Relaxed structures from a DFT study of SiHMe3 adsorbed on Ru(0001), with a quarter layer of O in hcp hollows (2×2)

They can include metastable forms and reference structures, such as a clean host or a free molecule. Learned potentials proposed many of the starting structures, and made any amorphous part.

A slab (C3H10O4Ru64Si), relaxed in r2SCAN+rVV10 with the first 32 atoms held:
82
Lattice="10.788 0 0 -5.394 9.3427 0 0 0 28" pbc="T T F"
Ru 0 1.557 5
Ru 2.697 1.557 5
Ru 5.394 1.557 5
Ru 8.091 1.557 5
Ru -1.349 3.893 5
Ru 1.349 3.893 5
Ru 4.045 3.893 5
Ru 6.743 3.893 5
Ru -2.697 6.229 5
Ru 0 6.229 5
Ru 2.697 6.229 5
Ru 5.394 6.229 5
Ru -4.045 8.564 5
Ru -1.349 8.564 5
Ru 1.349 8.564 5
Ru 4.045 8.564 5
Ru 1.349 0.779 7.126
Ru 4.045 0.779 7.126
Ru 6.743 0.779 7.126
Ru 9.44 0.779 7.126
Ru 0 3.114 7.126
Ru 2.697 3.114 7.126
Ru 5.394 3.114 7.126
Ru 8.091 3.114 7.126
Ru -1.349 5.45 7.126
Ru 1.349 5.45 7.126
Ru 4.045 5.45 7.126
Ru 6.743 5.45 7.126
Ru -2.697 7.786 7.126
Ru 0 7.786 7.126
Ru 2.697 7.786 7.126
Ru 5.394 7.786 7.126
Ru 0.008 1.554 9.216
Ru 5.401 1.553 9.215
Ru -2.69 6.225 9.216
Ru 2.704 6.224 9.215
Ru 2.701 1.522 9.265
Ru 8.096 1.527 9.272
Ru -1.32 3.903 9.273
Ru 1.318 3.91 9.262
Ru 4.078 3.905 9.266
Ru 6.718 3.907 9.271
Ru 0.005 6.2 9.274
Ru 5.399 6.2 9.274
Ru -4.017 8.575 9.274
Ru -1.372 8.578 9.271
Ru 1.377 8.575 9.272
Ru 4.021 8.579 9.269
Ru 2.698 3.115 11.283
Ru 8.091 3.114 11.267
Ru 0.001 7.787 11.267
Ru 5.394 7.787 11.266
Ru 1.428 0.722 11.358
Ru 3.975 0.727 11.355
Ru 6.827 0.73 11.366
Ru 9.363 0.735 11.365
Ru -0.008 3.2 11.357
Ru 5.406 3.202 11.355
Ru -1.263 5.401 11.364
Ru 1.271 5.414 11.356
Ru 4.136 5.411 11.358
Ru 6.668 5.406 11.365
Ru -2.696 7.873 11.365
Ru 2.697 7.874 11.365
O 0.007 1.552 12.504
O 5.399 1.556 12.502
O -2.688 6.225 12.499
O 2.706 6.223 12.503
H 2.878 3.189 13.016
Si 2.673 3.104 14.547
H 0.232 3.491 14.523
H 1.774 0.802 14.551
H 3.544 0.796 14.622
H 1.122 5.023 14.583
H 5.099 3.478 14.787
H 4.216 5.013 14.776
C 2.645 1.3 14.981
C 1.099 3.996 14.953
C 4.197 3.984 15.14
H 0.969 4.028 16.04
H 2.601 1.186 16.069
H 4.222 4.006 16.234

A slab (C3H10O4Ru64Si), relaxed in r2SCAN+rVV10 with the first 32 atoms held:
82
Lattice="10.788 0 0 -5.394 9.3427 0 0 0 28" pbc="T T F"
Ru 0 1.557 5
Ru 2.697 1.557 5
Ru 5.394 1.557 5
Ru 8.091 1.557 5
Ru -1.349 3.893 5
Ru 1.349 3.893 5
Ru 4.045 3.893 5
Ru 6.743 3.893 5
Ru -2.697 6.229 5
Ru 0 6.229 5
Ru 2.697 6.229 5
Ru 5.394 6.229 5
Ru -4.045 8.564 5
Ru -1.349 8.564 5
Ru 1.349 8.564 5
Ru 4.045 8.564 5
Ru 1.349 0.779 7.126
Ru 4.045 0.779 7.126
Ru 6.743 0.779 7.126
Ru 9.44 0.779 7.126
Ru 0 3.114 7.126
Ru 2.697 3.114 7.126
Ru 5.394 3.114 7.126
Ru 8.091 3.114 7.126
Ru -1.349 5.45 7.126
Ru 1.349 5.45 7.126
Ru 4.045 5.45 7.126
Ru 6.743 5.45 7.126
Ru -2.697 7.786 7.126
Ru 0 7.786 7.126
Ru 2.697 7.786 7.126
Ru 5.394 7.786 7.126
Ru 0.008 1.554 9.216
Ru 5.401 1.553 9.215
Ru -2.69 6.225 9.216
Ru 2.704 6.224 9.215
Ru 2.702 1.522 9.265
Ru 8.096 1.527 9.273
Ru -1.32 3.903 9.274
Ru 1.318 3.911 9.262
Ru 4.079 3.906 9.264
Ru 6.718 3.907 9.27
Ru 0.005 6.199 9.274
Ru 5.399 6.2 9.274
Ru -4.018 8.575 9.274
Ru -1.373 8.579 9.271
Ru 1.377 8.575 9.272
Ru 4.021 8.579 9.27
Ru 2.696 3.115 11.28
Ru 8.091 3.114 11.267
Ru 0 7.787 11.267
Ru 5.393 7.787 11.267
Ru 1.428 0.722 11.358
Ru 3.976 0.727 11.355
Ru 6.827 0.73 11.367
Ru 9.364 0.735 11.366
Ru -0.008 3.201 11.357
Ru 5.404 3.201 11.355
Ru -1.264 5.401 11.365
Ru 1.27 5.415 11.356
Ru 4.134 5.41 11.357
Ru 6.667 5.406 11.365
Ru -2.696 7.873 11.365
Ru 2.697 7.874 11.366
O 0.01 1.554 12.504
O 5.397 1.556 12.502
O -2.689 6.224 12.499
O 2.705 6.223 12.503
H 2.702 3.089 13.024
Si 2.712 3.131 14.566
H 5.148 3.525 14.621
H 1.161 5.047 14.637
H 4.255 5.056 14.607
H 1.84 0.826 14.678
H 3.612 0.838 14.676
H 0.277 3.512 14.651
C 1.159 4.03 15.035
C 4.267 4.041 15.01
C 2.724 1.342 15.062
H 1.073 4.088 16.124
H 4.362 4.107 16.098
H 2.725 1.253 16.152

A slab (C3H10O4Ru64Si), relaxed in r2SCAN+rVV10 with the first 32 atoms held:
82
Lattice="10.788 0 0 -5.394 9.3427 0 0 0 28" pbc="T T F"
Ru 0 1.557 5
Ru 2.697 1.557 5
Ru 5.394 1.557 5
Ru 8.091 1.557 5
Ru -1.349 3.893 5
Ru 1.349 3.893 5
Ru 4.045 3.893 5
Ru 6.743 3.893 5
Ru -2.697 6.229 5
Ru 0 6.229 5
Ru 2.697 6.229 5
Ru 5.394 6.229 5
Ru -4.045 8.564 5
Ru -1.349 8.564 5
Ru 1.349 8.564 5
Ru 4.045 8.564 5
Ru 1.349 0.779 7.126
Ru 4.045 0.779 7.126
Ru 6.743 0.779 7.126
Ru 9.44 0.779 7.126
Ru 0 3.114 7.126
Ru 2.697 3.114 7.126
Ru 5.394 3.114 7.126
Ru 8.091 3.114 7.126
Ru -1.349 5.45 7.126
Ru 1.349 5.45 7.126
Ru 4.045 5.45 7.126
Ru 6.743 5.45 7.126
Ru -2.697 7.786 7.126
Ru 0 7.786 7.126
Ru 2.697 7.786 7.126
Ru 5.394 7.786 7.126
Ru 0.007 1.553 9.215
Ru 5.402 1.553 9.214
Ru -2.69 6.225 9.214
Ru 2.704 6.224 9.215
Ru 2.701 1.529 9.275
Ru 8.097 1.527 9.271
Ru -1.321 3.904 9.273
Ru 1.324 3.907 9.27
Ru 4.072 3.903 9.275
Ru 6.718 3.908 9.268
Ru 0.005 6.199 9.273
Ru 5.399 6.199 9.273
Ru -4.017 8.575 9.273
Ru -1.373 8.579 9.269
Ru 1.377 8.575 9.271
Ru 4.021 8.579 9.268
Ru 2.696 3.116 11.305
Ru 8.09 3.113 11.266
Ru 0.001 7.787 11.266
Ru 5.394 7.786 11.266
Ru 1.428 0.719 11.357
Ru 3.976 0.723 11.352
Ru 6.829 0.729 11.363
Ru 9.363 0.734 11.362
Ru -0.01 3.201 11.354
Ru 5.409 3.203 11.351
Ru -1.263 5.401 11.364
Ru 1.269 5.414 11.355
Ru 4.137 5.411 11.358
Ru 6.668 5.406 11.364
Ru -2.696 7.872 11.363
Ru 2.697 7.874 11.363
O 0.009 1.552 12.494
O 5.402 1.555 12.495
O -2.689 6.225 12.495
O 2.706 6.223 12.493
H 3.309 2.823 13.185
H 1.638 2.681 13.93
C 2.617 3.153 14.006
H 2.53 4.239 14.027
H 4.29 0.34 14.532
H 5.838 2.999 14.656
H 2.69 0.188 15.268
C 3.679 0.637 15.388
Si 3.577 2.495 15.501
C 5.261 3.293 15.537
H 5.186 4.383 15.543
H 4.133 0.212 16.286
H 5.826 2.992 16.422
H 2.795 2.891 16.707

A slab (C3H10O4Ru64Si), relaxed in r2SCAN+rVV10 with the first 32 atoms held:
82
Lattice="10.788 0 0 -5.394 9.3427 0 0 0 28" pbc="T T F"
Ru 0 1.557 5
Ru 2.697 1.557 5
Ru 5.394 1.557 5
Ru 8.091 1.557 5
Ru -1.349 3.893 5
Ru 1.349 3.893 5
Ru 4.045 3.893 5
Ru 6.743 3.893 5
Ru -2.697 6.229 5
Ru 0 6.229 5
Ru 2.697 6.229 5
Ru 5.394 6.229 5
Ru -4.045 8.564 5
Ru -1.349 8.564 5
Ru 1.349 8.564 5
Ru 4.045 8.564 5
Ru 1.349 0.779 7.126
Ru 4.045 0.779 7.126
Ru 6.743 0.779 7.126
Ru 9.44 0.779 7.126
Ru 0 3.114 7.126
Ru 2.697 3.114 7.126
Ru 5.394 3.114 7.126
Ru 8.091 3.114 7.126
Ru -1.349 5.45 7.126
Ru 1.349 5.45 7.126
Ru 4.045 5.45 7.126
Ru 6.743 5.45 7.126
Ru -2.697 7.786 7.126
Ru 0 7.786 7.126
Ru 2.697 7.786 7.126
Ru 5.394 7.786 7.126
Ru 0.006 1.551 9.223
Ru 5.4 1.553 9.217
Ru -2.69 6.227 9.218
Ru 2.704 6.228 9.218
Ru 2.707 1.527 9.255
Ru 8.091 1.528 9.256
Ru -1.325 3.906 9.26
Ru 1.328 3.91 9.256
Ru 4.073 3.904 9.272
Ru 6.719 3.905 9.269
Ru 0.004 6.197 9.272
Ru 5.397 6.201 9.274
Ru -4.015 8.572 9.258
Ru -1.374 8.581 9.267
Ru 1.378 8.576 9.27
Ru 4.02 8.575 9.255
Ru 1.424 0.74 11.346
Ru 9.376 0.744 11.344
Ru 2.695 3.103 11.258
Ru 8.095 3.103 11.259
Ru -0.001 7.795 11.265
Ru 5.395 7.798 11.259
Ru 3.964 0.735 11.362
Ru 6.834 0.73 11.362
Ru 0.001 3.147 11.354
Ru 5.396 3.201 11.365
Ru -1.286 5.415 11.367
Ru 1.296 5.422 11.366
Ru 4.131 5.4 11.371
Ru 6.667 5.404 11.366
Ru -2.697 7.874 11.362
Ru 2.697 7.87 11.361
O 5.401 1.534 12.489
H 0.008 4.636 12.503
O -2.709 6.249 12.503
O 2.725 6.245 12.506
O 0.009 1.5 12.733
Si 0.015 1.46 14.428
H 2.45 1.828 14.546
H -4.495 8.499 14.48
H 4.522 8.501 14.484
H 8.369 1.833 14.559
H -1.541 3.37 14.58
H 1.575 3.367 14.566
C 1.567 2.339 14.942
C 5.409 9.002 14.884
C 9.255 2.341 14.952
H 1.664 2.38 16.03
H 9.164 2.378 16.041
H 5.411 8.861 15.969

A slab (C3H10O4Ru64Si), relaxed in rev-vdW-DF2 with the first 32 atoms held:
82
Lattice="10.8452 0 0 -5.4226 9.3922 0 0 0 28.1484" pbc="T T F"
Ru 0 1.565 5.027
Ru 2.711 1.565 5.027
Ru 5.423 1.565 5.027
Ru 8.134 1.565 5.027
Ru -1.356 3.914 5.027
Ru 1.356 3.914 5.027
Ru 4.066 3.914 5.027
Ru 6.779 3.914 5.027
Ru -2.711 6.262 5.027
Ru 0 6.262 5.027
Ru 2.711 6.262 5.027
Ru 5.423 6.262 5.027
Ru -4.066 8.609 5.027
Ru -1.356 8.609 5.027
Ru 1.356 8.609 5.027
Ru 4.066 8.609 5.027
Ru 1.356 0.783 7.164
Ru 4.066 0.783 7.164
Ru 6.779 0.783 7.164
Ru 9.49 0.783 7.164
Ru 0 3.131 7.164
Ru 2.711 3.131 7.164
Ru 5.423 3.131 7.164
Ru 8.134 3.131 7.164
Ru -1.356 5.479 7.164
Ru 1.356 5.479 7.164
Ru 4.066 5.479 7.164
Ru 6.779 5.479 7.164
Ru -2.711 7.827 7.164
Ru 0 7.827 7.164
Ru 2.711 7.827 7.164
Ru 5.423 7.827 7.164
Ru 2.716 1.533 9.313
Ru 8.138 1.538 9.319
Ru 0.007 1.562 9.266
Ru 5.429 1.562 9.265
Ru -1.33 3.924 9.32
Ru 1.327 3.93 9.311
Ru 4.097 3.926 9.313
Ru 6.755 3.927 9.317
Ru 0.004 6.234 9.32
Ru 5.426 6.235 9.32
Ru -2.705 6.258 9.267
Ru 2.718 6.258 9.266
Ru -4.042 8.62 9.32
Ru -1.379 8.623 9.317
Ru 1.382 8.62 9.319
Ru 4.044 8.623 9.316
Ru 2.71 3.131 11.346
Ru 8.133 3.131 11.329
Ru 0 7.828 11.329
Ru 5.421 7.828 11.329
Ru 1.433 0.727 11.416
Ru 3.999 0.732 11.414
Ru 6.861 0.735 11.426
Ru 9.415 0.741 11.425
Ru -0.01 3.214 11.415
Ru 5.432 3.215 11.414
Ru -1.273 5.431 11.424
Ru 1.278 5.446 11.415
Ru 4.154 5.44 11.417
Ru 6.704 5.437 11.424
Ru -2.712 7.912 11.424
Ru 2.71 7.912 11.425
O 0.009 1.562 12.57
O 5.426 1.564 12.569
O -2.704 6.258 12.566
O 2.719 6.255 12.57
H 2.722 3.14 13.114
H 1.804 0.811 14.741
H 3.59 0.807 14.75
Si 2.701 3.124 14.674
H 0.25 3.508 14.745
H 5.151 3.506 14.776
H 1.142 5.054 14.758
H 4.259 5.053 14.779
C 2.696 1.318 15.138
C 1.136 4.024 15.143
C 4.26 4.022 15.164
H 2.69 1.216 16.236
H 1.046 4.066 16.241
H 4.338 4.065 16.263

A slab (C3H10O4Ru64Si), relaxed in vdW-DF2 with the first 32 atoms held:
82
Lattice="11.1785 0 0 -5.5893 9.6809 0 0 0 29.0136" pbc="T T F"
Ru 0 1.613 5.181
Ru 2.795 1.613 5.181
Ru 5.589 1.613 5.181
Ru 8.384 1.613 5.181
Ru -1.398 4.034 5.181
Ru 1.398 4.034 5.181
Ru 4.191 4.034 5.181
Ru 6.987 4.034 5.181
Ru -2.795 6.455 5.181
Ru 0 6.455 5.181
Ru 2.795 6.455 5.181
Ru 5.589 6.455 5.181
Ru -4.191 8.874 5.181
Ru -1.398 8.874 5.181
Ru 1.398 8.874 5.181
Ru 4.191 8.874 5.181
Ru 1.398 0.807 7.384
Ru 4.191 0.807 7.384
Ru 6.987 0.807 7.384
Ru 9.782 0.807 7.384
Ru 0 3.227 7.384
Ru 2.795 3.227 7.384
Ru 5.589 3.227 7.384
Ru 8.384 3.227 7.384
Ru -1.398 5.647 7.384
Ru 1.398 5.647 7.384
Ru 4.191 5.647 7.384
Ru 6.987 5.647 7.384
Ru -2.795 8.068 7.384
Ru 0 8.068 7.384
Ru 2.795 8.068 7.384
Ru 5.589 8.068 7.384
Ru 0.007 1.611 9.542
Ru 5.595 1.61 9.542
Ru -2.789 6.451 9.542
Ru 2.801 6.45 9.542
Ru 2.799 1.579 9.608
Ru 8.389 1.58 9.609
Ru -1.366 4.047 9.61
Ru 4.224 4.048 9.608
Ru 6.958 4.05 9.604
Ru 1.367 4.051 9.604
Ru 0.004 6.421 9.609
Ru 5.593 6.421 9.609
Ru -4.161 8.887 9.61
Ru -1.425 8.892 9.605
Ru 1.429 8.888 9.609
Ru 4.163 8.891 9.605
Ru 2.794 3.228 11.704
Ru 8.383 3.227 11.668
Ru 0 8.069 11.668
Ru 5.588 8.069 11.668
Ru 1.488 0.74 11.77
Ru 4.111 0.745 11.769
Ru 7.085 0.75 11.782
Ru 9.692 0.757 11.781
Ru -0.012 3.328 11.77
Ru 5.603 3.328 11.766
Ru -1.301 5.592 11.779
Ru 1.305 5.608 11.767
Ru 4.296 5.602 11.771
Ru 6.901 5.598 11.778
Ru -2.795 8.167 11.778
Ru 2.794 8.17 11.781
O 0.01 1.612 12.91
O 5.592 1.612 12.908
O -2.787 6.45 12.909
O 2.804 6.446 12.909
H 2.803 3.232 13.57
Si 2.813 3.232 15.117
H 3.208 0.771 15.243
H 1.474 1.136 15.241
H 5.299 3.123 15.22
H 4.745 4.806 15.238
H 1.663 5.438 15.234
H 0.483 4.116 15.264
C 2.446 1.457 15.622
C 4.537 3.801 15.612
C 1.462 4.439 15.628
H 2.43 1.375 16.714
H 4.625 3.821 16.703
H 1.414 4.505 16.72

A slab (C3H10O4Ru64Si), relaxed in rev-vdW-DF2 with the first 32 atoms held:
82
Lattice="10.8452 0 0 -5.4226 9.3922 0 0 0 28.1484" pbc="T T F"
Ru 0 1.565 5.027
Ru 2.711 1.565 5.027
Ru 5.423 1.565 5.027
Ru 8.134 1.565 5.027
Ru -1.356 3.914 5.027
Ru 1.356 3.914 5.027
Ru 4.066 3.914 5.027
Ru 6.779 3.914 5.027
Ru -2.711 6.262 5.027
Ru 0 6.262 5.027
Ru 2.711 6.262 5.027
Ru 5.423 6.262 5.027
Ru -4.066 8.609 5.027
Ru -1.356 8.609 5.027
Ru 1.356 8.609 5.027
Ru 4.066 8.609 5.027
Ru 1.356 0.783 7.164
Ru 4.066 0.783 7.164
Ru 6.779 0.783 7.164
Ru 9.49 0.783 7.164
Ru 0 3.131 7.164
Ru 2.711 3.131 7.164
Ru 5.423 3.131 7.164
Ru 8.134 3.131 7.164
Ru -1.356 5.479 7.164
Ru 1.356 5.479 7.164
Ru 4.066 5.479 7.164
Ru 6.779 5.479 7.164
Ru -2.711 7.827 7.164
Ru 0 7.827 7.164
Ru 2.711 7.827 7.164
Ru 5.423 7.827 7.164
Ru 2.72 1.539 9.303
Ru 8.133 1.54 9.304
Ru 0.006 1.56 9.271
Ru 5.428 1.561 9.268
Ru -1.335 3.926 9.309
Ru 1.338 3.929 9.305
Ru 4.091 3.924 9.319
Ru 6.758 3.925 9.317
Ru 0.004 6.233 9.319
Ru 5.425 6.236 9.32
Ru -2.705 6.261 9.268
Ru 2.718 6.261 9.268
Ru -4.04 8.617 9.306
Ru -1.379 8.625 9.314
Ru 1.382 8.621 9.317
Ru 4.044 8.619 9.303
Ru 2.709 3.119 11.321
Ru 8.137 3.12 11.322
Ru -0.002 7.837 11.328
Ru 5.424 7.838 11.321
Ru 1.422 0.749 11.405
Ru 3.985 0.74 11.421
Ru 6.869 0.734 11.422
Ru 9.435 0.754 11.402
Ru 0.001 3.153 11.411
Ru 5.424 3.216 11.425
Ru -1.295 5.446 11.426
Ru 4.151 5.429 11.43
Ru 6.704 5.434 11.425
Ru 1.306 5.453 11.425
Ru -2.712 7.913 11.422
Ru 2.71 7.908 11.421
O 5.429 1.543 12.554
H 0.008 4.66 12.56
O -2.725 6.281 12.571
O 2.742 6.278 12.574
O 0.008 1.509 12.811
Si 0.014 1.486 14.526
H -4.596 8.533 14.606
H 4.466 8.594 14.625
H 2.477 1.779 14.651
H 8.424 1.951 14.652
H 1.644 3.357 14.651
H -1.479 3.466 14.686
C 1.601 2.326 15.036
C 5.379 9.076 15.009
C 9.335 2.427 15.05
H 1.686 2.372 16.134
H 9.25 2.455 16.148
H 5.388 8.961 16.105

A slab (C3H10O4Ru64Si), relaxed in vdW-DF2 with the first 32 atoms held:
82
Lattice="11.1785 0 0 -5.5893 9.6809 0 0 0 29.0136" pbc="T T F"
Ru 0 1.613 5.181
Ru 2.795 1.613 5.181
Ru 5.589 1.613 5.181
Ru 8.384 1.613 5.181
Ru -1.398 4.034 5.181
Ru 1.398 4.034 5.181
Ru 4.191 4.034 5.181
Ru 6.987 4.034 5.181
Ru -2.795 6.455 5.181
Ru 0 6.455 5.181
Ru 2.795 6.455 5.181
Ru 5.589 6.455 5.181
Ru -4.191 8.874 5.181
Ru -1.398 8.874 5.181
Ru 1.398 8.874 5.181
Ru 4.191 8.874 5.181
Ru 1.398 0.807 7.384
Ru 4.191 0.807 7.384
Ru 6.987 0.807 7.384
Ru 9.782 0.807 7.384
Ru 0 3.227 7.384
Ru 2.795 3.227 7.384
Ru 5.589 3.227 7.384
Ru 8.384 3.227 7.384
Ru -1.398 5.647 7.384
Ru 1.398 5.647 7.384
Ru 4.191 5.647 7.384
Ru 6.987 5.647 7.384
Ru -2.795 8.068 7.384
Ru 0 8.068 7.384
Ru 2.795 8.068 7.384
Ru 5.589 8.068 7.384
Ru 5.595 1.61 9.544
Ru -2.787 6.453 9.547
Ru 2.8 6.453 9.546
Ru 0.006 1.607 9.556
Ru 2.803 1.58 9.591
Ru 8.383 1.581 9.591
Ru -1.371 4.049 9.596
Ru 4.222 4.047 9.608
Ru 6.96 4.048 9.605
Ru 1.374 4.053 9.591
Ru 0.004 6.42 9.609
Ru 5.592 6.423 9.609
Ru -4.159 8.886 9.592
Ru -1.427 8.893 9.603
Ru 1.429 8.889 9.607
Ru 4.163 8.888 9.589
Ru 2.791 3.215 11.657
Ru 8.387 3.216 11.658
Ru -0.002 8.078 11.667
Ru 5.59 8.082 11.656
Ru 1.482 0.763 11.764
Ru 4.094 0.759 11.779
Ru 7.095 0.752 11.779
Ru 9.709 0.769 11.758
Ru 0.001 3.267 11.766
Ru 5.59 3.328 11.779
Ru -1.325 5.605 11.783
Ru 1.336 5.612 11.781
Ru 4.29 5.59 11.784
Ru 6.899 5.595 11.779
Ru -2.799 8.173 11.778
Ru 2.797 8.169 11.777
O 5.597 1.587 12.894
H 0.007 4.792 12.921
O -2.808 6.479 12.909
O 2.825 6.475 12.912
O 0.009 1.553 13.207
Si 0.008 1.546 14.929
H 8.715 1.856 15.117
H 2.454 2.026 15.107
H -1.634 3.421 15.107
H 1.516 3.529 15.127
H -4.616 8.929 15.108
H 4.793 8.867 15.091
C 9.597 2.393 15.478
C 1.538 2.494 15.482
C 5.656 9.423 15.469
H 9.542 2.43 16.571
H 1.599 2.518 16.574
H 5.647 9.35 16.561
